Relaxed point defects in Cu2ZnSiSe4 (I-42m)

Each is one defect in a periodic cell, named by the atoms that it adds and removes. Nearby atoms may have rearranged, and its site needn't be the most stable one. Unless it was free, the lattice is the bulk crystal's, which may come from another functional.

One interstitial H atom (Cu12HSe24Si6Zn6, atomic moments summing to 0.8 μB), loosely relaxed in r2SCAN:
49
Lattice="2.7608 -8.2824 -5.5414 2.7608 8.2824 -5.5414 8.2824 -2.7608 5.5414" pbc="T T T"
Cu 5.565 -2.728 -8.404
Cu 8.321 -0.083 -8.325
Cu 5.527 2.669 -8.3
Se 4.175 -4.176 -7.12
Se 6.825 -1.327 -6.916
Se 4.198 1.267 -6.894
Zn 2.825 -2.798 -5.615
Zn 8.343 -2.764 -5.574
Zn 8.297 2.726 -5.558
Si 5.539 -0.009 -5.526
Zn 2.772 2.761 -5.512
Si 5.164 -5.17 -5.252
H 4.288 -4.299 -4.377
Se 12.347 -4.203 -4.198
Se 9.76 -1.304 -4.171
Se 4.261 4.198 -4.162
Se 4.166 -6.991 -4.13
Se 6.967 -4.15 -4.108
Se 4.231 -1.32 -4.144
Se 6.835 1.31 -4.137
Cu 8.337 -5.547 -2.769
Cu 11.039 -2.778 -2.782
Cu 5.601 -2.737 -2.761
Cu 8.3 -0.01 -2.782
Cu 2.87 0.046 -2.71
Cu 5.453 2.671 -2.709
Se 9.591 -9.607 -1.426
Se 6.995 -7.013 -1.412
Se 4.097 -4.092 -1.415
Se 9.593 -4.062 -1.375
Se 1.499 -1.497 -1.434
Se 9.609 1.44 -1.39
Se 6.986 4.032 -1.434
Se 6.989 -1.415 -1.345
Se 3.92 1.596 -1.263
Zn 5.408 0.106 -0.096
Si 8.313 -8.299 -0.019
Si 2.791 -2.789 -0.025
Si 8.29 -2.758 -0.001
Si 8.289 2.758 -0.031
Se 4.115 -1.479 1.349
Se 6.963 1.443 1.334
Se 9.646 -7.014 1.356
Se 7.003 -4.111 1.369
Se 9.626 -1.493 1.405
Cu 8.332 -5.576 2.737
Cu 5.547 -2.8 2.729
Cu 8.25 -0.037 2.674
Zn 8.291 -2.814 5.474
